Relaxed crystal structures

Cu2Be2O5 (P-3m1), relaxed in r2SCAN:
{"group": "P-3m1", "cell": {"a": 2.825, "c": 11.084}, "sites": [["Cu", "2d", "1/3", "2/3", 0.1177], ["Be", "2d", "1/3", "2/3", 0.6246], ["O", "1a", 0, 0, 0], ["O", "2d", "1/3", "2/3", 0.3921], ["O", "2d", "1/3", "2/3", 0.7931]]}

Cu2Be2O5 (Pmna), relaxed in r2SCAN:
{"group": "Pmna", "cell": {"a": 22.289, "b": 3.873, "c": 3.867}, "sites": [["Cu", "2b", 0.5, 0, 0], ["Cu", "2d", 0, 0.5, 0], ["Cu", "4e", 0.1128, 0, 0], ["Be", "4f", 0.2074, 0.5, 0], ["Be", "4e", 0.2918, 0, 0], ["O", "8i", 0.0545, 0.2447, 0.7551], ["O", "8i", 0.1684, 0.2362, 0.7621], ["O", "4g", 0.25, 0.2595, 0.25]]}

Cu2Be2O5 (Pm), relaxed in r2SCAN:
{"group": "Pm", "cell": {"a": 4.995, "b": 2.728, "c": 7.186, "beta": 104.8}, "sites": [["Cu", "1b", 0.5, 0.5, 0], ["O", "1a", 0.2741, 0, 0.0232], ["O", "1a", 0.7328, 0, -0.0242], ["Be", "1a", 0.0357, 0, 0.1434], ["O", "1b", 0.0559, 0.5, 0.2655], ["Be", "1b", 0.125, 0.5, 0.4797], ["O", "1b", 0.4265, 0.5, 0.6152], ["O", "1b", 0.9123, 0.5, 0.606], ["Cu", "1a", 0.6712, 0, 0.6102]]}

Cu2BeO4 (I41/amd), relaxed in r2SCAN:
{"group": "I4_1/amd", "origin": 2, "cell": {"a": 5.183, "c": 9.898}, "sites": [["Be", "4a", 0, 0.75, 0.125], ["Cu", "8d", 0, 0, 0.5], ["O", "16h", 0, 0.4908, 0.2243]]}

Cu2Be2O5 (P2221), relaxed in r2SCAN:
{"group": "P222_1", "cell": {"a": 44.752, "b": 3.874, "c": 3.839}, "sites": [["O", "2c", 0, 0.7702, 0.25], ["Cu", "2a", 0.0268, 0, 0], ["O", "4e", 0.0559, 0.2438, 0.753], ["Cu", "2b", 0.0833, 0.5, 0], ["Cu", "2a", 0.9167, 0, 0], ["O", "4e", 0.1106, 0.2439, 0.753], ["Cu", "2a", 0.1397, 0, 0], ["O", "4e", 0.1665, 0.2299, 0.7501], ["Cu", "2a", 0.8067, 0, 0], ["O", "4e", 0.2224, 0.2446, 0.7467], ["Cu", "2a", 0.2497, 0, 0], ["Cu", "2b", 0.7503, 0.5, 0], ["O", "4e", 0.2769, 0.2444, 0.7456], ["Cu", "2a", 0.6939, 0, 0], ["O", "4e", 0.3337, 0.2373, 0.7378], ["Be", "2a", 0.3535, 0, 0], ["Be", "2b", 0.6466, 0.5, 0], ["O", "4e", 0.3746, 0.2546, 0.2454], ["Be", "2b", 0.3956, 0.5, 0], ["Be", "2a", 0.6047, 0, 0], ["O", "4e", 0.4164, 0.2492, 0.7492], ["Be", "2a", 0.4373, 0, 0], ["Be", "2b", 0.5627, 0.5, 0], ["O", "4e", 0.4582, 0.2502, 0.2498], ["Be", "2b", 0.4791, 0.5, 0], ["Be", "2a", 0.5209, 0, 0], ["O", "2d", 0.5, 0.7501, 0.25]]}

Cu2Be2O5 (C2), relaxed in r2SCAN:
{"group": "C2", "cell": {"a": 11.501, "b": 3.72, "c": 21.853, "beta": 94.49}, "sites": [["O", "2a", 0, 0.68, 0], ["O", "4c", 0.169, 0.1127, 0.0055], ["Cu", "4c", 0.0556, -0.0097, 0.0581], ["Cu", "4c", 0.3041, 0.2415, 0.0504], ["O", "4c", 0.2667, 0.9298, 0.1085], ["O", "4c", 0.0994, 0.3602, 0.1141], ["O", "4c", 0.4334, 0.3631, 0.1029], ["Cu", "4c", 0.2287, 0.2373, 0.1673], ["Cu", "4c", 0.9761, 0.4882, 0.1581], ["O", "4c", 0.0333, 0.1975, 0.2183], ["O", "4c", 0.2067, 0.6166, 0.2221], ["O", "4c", 0.8644, 0.6102, 0.2118], ["Cu", "4c", 0.0865, 0.5409, 0.272], ["Cu", "4c", 0.3433, 0.7371, 0.2685], ["O", "4c", 0.3086, 0.415, 0.3269], ["O", "4c", 0.14, 0.8863, 0.3267], ["O", "4c", 0.4712, 0.9014, 0.3227], ["Be", "4c", 0.0635, 0.1321, 0.368], ["Be", "4c", 0.2308, 0.654, 0.3695], ["Be", "4c", 0.3972, 0.1681, 0.3679], ["O", "4c", 0.1526, 0.3949, 0.4121], ["O", "4c", 0.3213, 0.9088, 0.4124], ["O", "4c", 0.487, 0.401, 0.413], ["Be", "4c", 0.0769, 0.6491, 0.4562], ["Be", "4c", 0.2434, 0.152, 0.4561], ["Be", "4c", 0.4101, 0.6538, 0.4563], ["O", "2b", 0, 0.4014, 0.5], ["O", "4c", 0.167, 0.9018, 0.5]]}

Cu2Be2O5 (P21), relaxed in r2SCAN:
{"group": "P2_1", "cell": {"a": 3.761, "b": 7.763, "c": 22.072, "beta": 89.33}, "sites": [["O", "2a", 0.0497, 0.0005, -0.0033], ["O", "2a", 0.5422, 0.2376, 0.0123], ["Cu", "2a", 0.3916, 0.0457, 0.0556], ["Cu", "2a", 0.6762, 0.4078, 0.0653], ["Cu", "2a", 0.1125, 0.6873, 0.0468], ["O", "2a", 0.2421, 0.8568, 0.0999], ["O", "2a", 0.7358, 0.0923, 0.1134], ["O", "2a", 0.3181, 0.3586, 0.1203], ["O", "2a", 0.8348, 0.5954, 0.1086], ["Cu", "2a", 0.8949, 0.909, 0.1596], ["Cu", "2a", 0.4322, 0.183, 0.1723], ["Cu", "2a", 0.1783, 0.5466, 0.1682], ["O", "2a", 0.5883, 0, 0.2178], ["O", "2a", 0.059, 0.2499, 0.2175], ["O", "2a", 0.552, 0.506, 0.2165], ["O", "2a", 0.0469, 0.7389, 0.211], ["Cu", "2a", 0.816, 0.1339, 0.2761], ["Cu", "2a", 0.7525, 0.6472, 0.2718], ["O", "2a", 0.5267, 0.0317, 0.3312], ["O", "2a", 1.0092, 0.2699, 0.3324], ["O", "2a", 0.5181, 0.5314, 0.3307], ["O", "2a", 0.9923, 0.7673, 0.329], ["Be", "2a", 0.2668, 0.1505, 0.3722], ["Be", "2a", 0.7586, 0.3996, 0.3708], ["Be", "2a", 0.2518, 0.651, 0.3707], ["Be", "2a", 0.7566, 0.8981, 0.3708], ["O", "2a", 1.0111, 0.022, 0.4145], ["O", "2a", 0.5052, 0.2775, 0.4151], ["O", "2a", 1.0078, 0.5234, 0.4144], ["O", "2a", 0.4997, 0.776, 0.4143], ["Be", "2a", 0.7556, 0.1495, 0.457], ["Be", "2a", 0.2528, 0.4003, 0.4575], ["Be", "2a", 0.7505, 0.6497, 0.4569], ["Be", "2a", 0.2527, 0.8993, 0.4574], ["O", "2a", 0.501, 0.0254, 0.4999], ["O", "2a", 0.0016, 0.274, 0.5001]]}

Cu2Be2O5 (Pm), relaxed in r2SCAN:
{"group": "Pm", "cell": {"a": 5.569, "b": 2.789, "c": 75.547, "beta": 90.16}, "sites": [["Cu", "1a", 0, 0, 0], ["Cu", "1a", 0.0207, 0, 0.791], ["Cu", "1a", 0.0453, 0, 0.409], ["Cu", "1a", 0.0714, 0, 0.8608], ["Cu", "1a", 0.074, 0, 0.9306], ["Cu", "1a", 0.4139, 0, 0.548], ["Cu", "1a", 0.4763, 0, 0.4784], ["Cu", "1a", 0.5, 0, 0], ["Cu", "1a", 0.5214, 0, 0.7916], ["Cu", "1a", 0.5453, 0, 0.409], ["Cu", "1a", 0.5714, 0, 0.8608], ["Cu", "1a", 0.5741, 0, 0.9306], ["Cu", "1a", 0.9171, 0, 0.5479], ["Cu", "1a", 0.9758, 0, 0.4785], ["Cu", "1b", 0.1935, 0.5, 0.5131], ["Cu", "1b", 0.2124, 0.5, 0.5829], ["Cu", "1b", 0.2625, 0.5, 0.4437], ["Cu", "1b", 0.2735, 0.5, 0.3742], ["Cu", "1b", 0.2865, 0.5, 0.9653], ["Cu", "1b", 0.2941, 0.5, 0.8261], ["Cu", "1b", 0.3335, 0.5, 0.8957], ["Cu", "1b", 0.6925, 0.5, 0.5133], ["Cu", "1b", 0.7133, 0.5, 0.5821], ["Cu", "1b", 0.7625, 0.5, 0.4437], ["Cu", "1b", 0.7735, 0.5, 0.3742], ["Cu", "1b", 0.7865, 0.5, 0.9653], ["Cu", "1b", 0.7903, 0.5, 0.826], ["Cu", "1b", 0.833, 0.5, 0.8957], ["Be", "1a", 0.0004, 0, 0.0537], ["Be", "1a", 0.0022, 0, 0.1022], ["Be", "1a", 0.004, 0, 0.1507], ["Be", "1a", 0.0058, 0, 0.1992], ["Be", "1a", 0.0076, 0, 0.2477], ["Be", "1a", 0.0094, 0, 0.2962], ["Be", "1a", 0.0113, 0, 0.3447], ["Be", "1a", 0.5004, 0, 0.0537], ["Be", "1a", 0.5022, 0, 0.1022], ["Be", "1a", 0.504, 0, 0.1507], ["Be", "1a", 0.5058, 0, 0.1992], ["Be", "1a", 0.5076, 0, 0.2477], ["Be", "1a", 0.5094, 0, 0.2962], ["Be", "1a", 0.5113, 0, 0.3447], ["Be", "1b", 0.2495, 0.5, 0.0295], ["Be", "1b", 0.2513, 0.5, 0.078], ["Be", "1b", 0.2531, 0.5, 0.1265], ["Be", "1b", 0.2549, 0.5, 0.175], ["Be", "1b", 0.2567, 0.5, 0.2235], ["Be", "1b", 0.2585, 0.5, 0.2719], ["Be", "1b", 0.2603, 0.5, 0.3204], ["Be", "1b", 0.7495, 0.5, 0.0295], ["Be", "1b", 0.7513, 0.5, 0.078], ["Be", "1b", 0.7531, 0.5, 0.1265], ["Be", "1b", 0.7549, 0.5, 0.175], ["Be", "1b", 0.7567, 0.5, 0.2235], ["Be", "1b", 0.7585, 0.5, 0.2719], ["Be", "1b", 0.7603, 0.5, 0.3204], ["O", "1a", 0.1632, 0, 0.5304], ["O", "1a", 0.1641, 0, 0.5654], ["O", "1a", 0.2261, 0, 0.4611], ["O", "1a", 0.2261, 0, 0.4958], ["O", "1a", 0.2493, 0, 0.0176], ["O", "1a", 0.2487, 0, 0.9826], ["O", "1a", 0.2508, 0, 0.0659], ["O", "1a", 0.2526, 0, 0.1144], ["O", "1a", 0.2545, 0, 0.1628], ["O", "1a", 0.2563, 0, 0.2113], ["O", "1a", 0.2581, 0, 0.2598], ["O", "1a", 0.2599, 0, 0.3083], ["O", "1a", 0.2614, 0, 0.3565], ["O", "1a", 0.27, 0, 0.5977], ["O", "1a", 0.2735, 0, 0.8086], ["O", "1a", 0.2782, 0, 0.7761], ["O", "1a", 0.279, 0, 0.679], ["O", "1a", 0.2796, 0, 0.695], ["O", "1a", 0.2966, 0, 0.3916], ["O", "1a", 0.2979, 0, 0.4264], ["O", "1a", 0.3198, 0, 0.8435], ["O", "1a", 0.3228, 0, 0.8782], ["O", "1a", 0.324, 0, 0.9132], ["O", "1a", 0.324, 0, 0.948], ["O", "1a", 0.6631, 0, 0.5307], ["O", "1a", 0.6649, 0, 0.5654], ["O", "1a", 0.7261, 0, 0.4611], ["O", "1a", 0.726, 0, 0.4959], ["O", "1a", 0.7493, 0, 0.0176], ["O", "1a", 0.7487, 0, 0.9826], ["O", "1a", 0.7508, 0, 0.0659], ["O", "1a", 0.7526, 0, 0.1144], ["O", "1a", 0.7545, 0, 0.1628], ["O", "1a", 0.7563, 0, 0.2113], ["O", "1a", 0.7581, 0, 0.2598], ["O", "1a", 0.7599, 0, 0.3083], ["O", "1a", 0.7614, 0, 0.3565], ["O", "1a", 0.7626, 0, 0.7759], ["O", "1a", 0.77, 0, 0.8086], ["O", "1a", 0.779, 0, 0.6791], ["O", "1a", 0.7796, 0, 0.695], ["O", "1a", 0.7811, 0, 0.5966], ["O", "1a", 0.7966, 0, 0.3916], ["O", "1a", 0.7979, 0, 0.4265], ["O", "1a", 0.8202, 0, 0.8434], ["O", "1a", 0.8226, 0, 0.8782], ["O", "1a", 0.824, 0, 0.9132], ["O", "1a", 0.824, 0, 0.948], ["O", "1b", 0.0017, 0.5, 0.0901], ["O", "1b", 0.0036, 0.5, 0.1386], ["O", "1b", 0.0054, 0.5, 0.1871], ["O", "1b", 0.0072, 0.5, 0.2356], ["O", "1b", 0.009, 0.5, 0.2841], ["O", "1b", 0.0108, 0.5, 0.3325], ["O", "1b", 0.018, 0.5, 0.6296], ["O", "1b", 0.0179, 0.5, 0.6455], ["O", "1b", 0.0214, 0.5, 0.7287], ["O", "1b", 0.0228, 0.5, 0.7446], ["O", "1b", 0.4999, 0.5, 0.0416], ["O", "1b", 0.5017, 0.5, 0.0901], ["O", "1b", 0.5036, 0.5, 0.1386], ["O", "1b", 0.5054, 0.5, 0.1871], ["O", "1b", 0.5072, 0.5, 0.2356], ["O", "1b", 0.509, 0.5, 0.2841], ["O", "1b", 0.5108, 0.5, 0.3325], ["O", "1b", 0.5205, 0.5, 0.6295], ["O", "1b", 0.5197, 0.5, 0.6454], ["O", "1b", 0.5212, 0.5, 0.7285], ["O", "1b", 0.5223, 0.5, 0.7444], ["O", "1b", 0.9999, 0.5, 0.0416]]}

Cu2Be2O5 (C2), relaxed in r2SCAN:
{"group": "C2", "cell": {"a": 3.944, "b": 3.943, "c": 75.269, "beta": 92.49}, "sites": [["O", "2a", 0, 0, 0], ["Be", "4c", 0.7601, 0.25, 0.0122], ["O", "4c", 0.0202, 0.5, 0.0243], ["Be", "4c", 0.2803, 0.25, 0.0365], ["O", "4c", 0.0404, 0, 0.0487], ["Be", "4c", 0.8005, 0.25, 0.0609], ["O", "4c", 0.0606, 0.5, 0.073], ["Be", "4c", 0.3207, 0.25, 0.0852], ["O", "4c", 0.0809, 0, 0.0974], ["Be", "4c", 0.841, 0.25, 0.1095], ["O", "4c", 0.1011, 0.5, 0.1217], ["Be", "4c", 0.3612, 0.25, 0.1339], ["O", "4c", 0.1213, 0, 0.146], ["Be", "4c", 0.8814, 0.25, 0.1582], ["O", "4c", 0.1413, 0.5, 0.1701], ["Cu", "4c", 0.406, 0.2501, 0.1878], ["O", "4c", 0.1707, 0.5002, 0.2054], ["Cu", "4c", 0.9353, 0.2502, 0.223], ["O", "4c", 0.1997, 0.5003, 0.2405], ["Cu", "4c", 0.4643, 0.2504, 0.2579], ["O", "4c", 0.229, 0.5005, 0.2755], ["Cu", "4c", -0.0066, 0.2506, 0.293], ["O", "4c", 0.2578, 0.5007, 0.3105], ["Cu", "4c", 0.5222, 0.2505, 0.3281], ["O", "4c", 0.2863, 0.5001, 0.3456], ["Cu", "4c", 0.0516, 0.251, 0.3631], ["O", "4c", 0.3167, 0.5016, 0.3807], ["Cu", "4c", 0.6399, 0.3109, 0.3975], ["O", "4c", 0.5022, 0.6619, 0.4111], ["O", "4c", 0.0119, 0.6455, 0.4429], ["O", "4c", -0.0018, 0.5631, 0.4582], ["O", "4c", 0.0464, 0.0828, 0.4925]]}

Cu2Be2O5 (P1), relaxed in r2SCAN:
{"group": "P1", "cell": {"a": 2.783, "b": 2.801, "c": 85.764, "alpha": 90.51, "beta": 90.35, "gamma": 90.05}, "sites": [["Cu", "1a", 0, 0, 0], ["Cu", "1a", 0.0117, 0.0139, 0.0614], ["Cu", "1a", 0.0233, 0.0305, 0.1227], ["Cu", "1a", 0.0996, 0.1408, 0.5251], ["Cu", "1a", 0.1114, 0.1575, 0.5864], ["Cu", "1a", 0.1234, 0.1744, 0.6478], ["Cu", "1a", 0.1353, 0.19, 0.7091], ["Cu", "1a", 0.4889, 0.497, 0.9693], ["Cu", "1a", 0.506, 0.5056, 0.0307], ["Cu", "1a", 0.5175, 0.5223, 0.092], ["Cu", "1a", 0.5577, 0.6953, 0.7395], ["Cu", "1a", 0.5938, 0.6324, 0.4944], ["Cu", "1a", 0.6055, 0.6491, 0.5558], ["Cu", "1a", 0.6174, 0.6659, 0.6171], ["Cu", "1a", 0.6293, 0.6831, 0.6785], ["Cu", "1a", 0.9787, 0.1083, 0.9393], ["Be", "1a", 0.0323, 0.0433, 0.17], ["Be", "1a", 0.0404, 0.055, 0.2127], ["Be", "1a", 0.0484, 0.0667, 0.2553], ["Be", "1a", 0.0565, 0.0784, 0.2979], ["Be", "1a", 0.0646, 0.0902, 0.3406], ["Be", "1a", 0.0727, 0.1019, 0.3832], ["Be", "1a", 0.0808, 0.1136, 0.4258], ["Be", "1a", 0.0889, 0.1253, 0.4685], ["Be", "1a", 0.5282, 0.5375, 0.1487], ["Be", "1a", 0.5363, 0.5492, 0.1913], ["Be", "1a", 0.5444, 0.5609, 0.234], ["Be", "1a", 0.5525, 0.5726, 0.2766], ["Be", "1a", 0.5606, 0.5843, 0.3192], ["Be", "1a", 0.5687, 0.596, 0.3619], ["Be", "1a", 0.5767, 0.6077, 0.4045], ["Be", "1a", 0.5848, 0.6194, 0.4471], ["O", "1a", 0.0303, 0.5404, 0.1594], ["O", "1a", 0.0383, 0.5521, 0.202], ["O", "1a", 0.0464, 0.5638, 0.2446], ["O", "1a", 0.0545, 0.5755, 0.2873], ["O", "1a", 0.0626, 0.5872, 0.3299], ["O", "1a", 0.0707, 0.5989, 0.3725], ["O", "1a", 0.0788, 0.6106, 0.4152], ["O", "1a", 0.0868, 0.6223, 0.4578], ["O", "1a", 0.3906, 0.201, 0.7539], ["O", "1a", 0.4383, 0.2068, 0.7688], ["O", "1a", 0.4526, 0.2375, 0.8418], ["O", "1a", 0.4552, 0.2413, 0.8559], ["O", "1a", 0.4769, 0.3263, 0.9278], ["O", "1a", 0.4817, 0.9944, 0.9542], ["O", "1a", 0.4974, 0.0001, 0.9846], ["O", "1a", 0.5032, 0.0014, 0.0154], ["O", "1a", 0.5088, 0.0098, 0.046], ["O", "1a", 0.5146, 0.0181, 0.0767], ["O", "1a", 0.5204, 0.0265, 0.1073], ["O", "1a", 0.5263, 0.0346, 0.1383], ["O", "1a", 0.5343, 0.0463, 0.1807], ["O", "1a", 0.5424, 0.058, 0.2233], ["O", "1a", 0.5505, 0.0697, 0.2659], ["O", "1a", 0.5586, 0.0814, 0.3086], ["O", "1a", 0.5666, 0.0931, 0.3512], ["O", "1a", 0.5747, 0.1048, 0.3938], ["O", "1a", 0.5828, 0.1165, 0.4365], ["O", "1a", 0.5908, 0.1281, 0.4789], ["O", "1a", 0.5967, 0.1366, 0.5097], ["O", "1a", 0.6025, 0.1449, 0.5405], ["O", "1a", 0.6085, 0.1533, 0.5711], ["O", "1a", 0.6143, 0.1617, 0.6018], ["O", "1a", 0.6205, 0.1701, 0.6324], ["O", "1a", 0.6263, 0.1788, 0.6632], ["O", "1a", 0.6322, 0.1873, 0.6938], ["O", "1a", 0.6388, 0.1912, 0.7246], ["O", "1a", 0.9456, 0.7222, 0.798], ["O", "1a", 0.9486, 0.7267, 0.812], ["O", "1a", 0.9601, 0.7512, 0.8857], ["O", "1a", 0.9641, 0.757, 0.8997]]}

Cu2Be2O5 (P1), relaxed in r2SCAN:
{"group": "P1", "cell": {"a": 2.763, "b": 5.292, "c": 47.766, "alpha": 92.54, "beta": 91.63, "gamma": 90}, "sites": [["Cu", "1a", 0, 0, 0], ["Cu", "1a", 0, 0.4997, 0], ["Cu", "1a", 0.0237, 0.8945, 0.3601], ["Cu", "1a", 0.0374, 0.6296, 0.7004], ["Cu", "1a", 0.09, 0.6061, 0.6428], ["Cu", "1a", 0.1105, 0.8702, 0.3001], ["Cu", "1a", 0.1106, 0.8449, 0.2373], ["Cu", "1a", 0.4196, 0.1653, 0.7891], ["Cu", "1a", 0.4885, 0.1415, 0.7298], ["Cu", "1a", 0.4916, 0.4073, 0.3912], ["Cu", "1a", 0.5683, 0.3824, 0.3302], ["Cu", "1a", 0.5713, 0.1168, 0.6691], ["Cu", "1a", 0.5991, 0.3583, 0.2706], ["Cu", "1a", 0.6019, 0.3344, 0.2109], ["Cu", "1a", 0.9387, 0.6548, 0.7628], ["Cu", "1a", 0.9746, 0.918, 0.4175], ["Be", "1a", 0.043, 0.0342, 0.0873], ["Be", "1a", 0.043, 0.5354, 0.0873], ["Be", "1a", 0.0819, 0.0695, 0.1664], ["Be", "1a", 0.0819, 0.5634, 0.1664], ["Be", "1a", 0.4374, 0.1991, 0.8734], ["Be", "1a", 0.4378, 0.699, 0.8731], ["Be", "1a", 0.4765, 0.2308, 0.9523], ["Be", "1a", 0.4765, 0.7308, 0.9523], ["Be", "1a", 0.5235, 0.7689, 0.0477], ["Be", "1a", 0.5235, 0.2689, 0.0477], ["Be", "1a", 0.5623, 0.3006, 0.1266], ["Be", "1a", 0.5624, 0.8007, 0.1269], ["Be", "1a", 0.9179, 0.4301, 0.8336], ["Be", "1a", 0.9179, 0.9363, 0.8336], ["Be", "1a", 0.9571, 0.4655, 0.9127], ["Be", "1a", 0.9571, 0.9643, 0.9127], ["O", "1a", 0.022, 0.3622, 0.57], ["O", "1a", 0.0305, 0.5586, 0.5838], ["O", "1a", 0.0331, 0.2767, 0.0672], ["O", "1a", 0.033, 0.7767, 0.0671], ["O", "1a", 0.0716, 0.3081, 0.1455], ["O", "1a", 0.0722, 0.8086, 0.1467], ["O", "1a", 0.4085, 0.4192, 0.815], ["O", "1a", 0.4085, 0.9323, 0.8151], ["O", "1a", 0.4337, 0.3972, 0.7601], ["O", "1a", 0.4337, 0.9102, 0.7601], ["O", "1a", 0.4475, 0.4585, 0.8934], ["O", "1a", 0.4475, 0.9558, 0.8934], ["O", "1a", 0.4755, 0.1505, 0.4181], ["O", "1a", 0.4754, 0.686, 0.418], ["O", "1a", 0.4863, 0.4885, 0.972], ["O", "1a", 0.4862, 0.9888, 0.972], ["O", "1a", 0.5138, 0.0112, 0.028], ["O", "1a", 0.5138, 0.5109, 0.028], ["O", "1a", 0.5227, 0.1498, 0.3601], ["O", "1a", 0.5227, 0.6393, 0.3601], ["O", "1a", 0.5381, 0.3749, 0.7002], ["O", "1a", 0.5382, 0.8841, 0.7002], ["O", "1a", 0.5525, 0.0412, 0.1066], ["O", "1a", 0.5525, 0.5439, 0.1066], ["O", "1a", 0.589, 0.3734, 0.6422], ["O", "1a", 0.5891, 0.8382, 0.6423], ["O", "1a", 0.591, 0.0804, 0.1849], ["O", "1a", 0.591, 0.5675, 0.1849], ["O", "1a", 0.6144, 0.1221, 0.3003], ["O", "1a", 0.6144, 0.6185, 0.3003], ["O", "1a", 0.6151, 0.1028, 0.24], ["O", "1a", 0.6151, 0.5893, 0.24], ["O", "1a", 0.6736, 0.668, 0.5225], ["O", "1a", 0.681, 0.8558, 0.5378], ["O", "1a", 0.928, 0.1916, 0.8545], ["O", "1a", 0.9284, 0.6911, 0.8533], ["O", "1a", 0.967, 0.223, 0.9328], ["O", "1a", 0.967, 0.723, 0.9329], ["O", "1a", 0.9794, 0.9653, 0.4766], ["O", "1a", 0.9845, 0.1617, 0.4904]]}

Cu2Be2O5 (Pca21), relaxed in r2SCAN:
{"group": "Pca2_1", "cell": {"a": 36.746, "b": 2.764, "c": 6.421}, "sites": [["Cu", "4a", 0.0217, 0.0721, 0], ["Cu", "4a", 0.0575, 0.4875, 0.3939], ["Cu", "4a", 0.1034, 0.5299, 0.0248], ["Cu", "4a", 0.1395, 0.0597, 0.4238], ["Be", "4a", 0.1745, 0.0466, 0.9776], ["Be", "4a", 0.2057, 0.5511, 0.6558], ["Be", "4a", 0.2069, 0.5516, 0.3013], ["Be", "4a", 0.2367, 0.0506, 0.9787], ["O", "4a", 0.0078, 0.4262, 0.4121], ["O", "4a", 0.0537, 0.5689, 0.0927], ["O", "4a", 0.0633, 0.2694, 0.6728], ["O", "4a", 0.097, 0.2754, 0.7487], ["O", "4a", 0.1073, 0.5626, 0.332], ["O", "4a", 0.1527, 0.545, 0.9837], ["O", "4a", 0.1726, 0.5576, 0.4771], ["O", "4a", 0.206, 0.0501, 0.7879], ["O", "4a", 0.2067, 0.0507, 0.17], ["O", "4a", 0.2394, 0.5502, 0.4794]]}
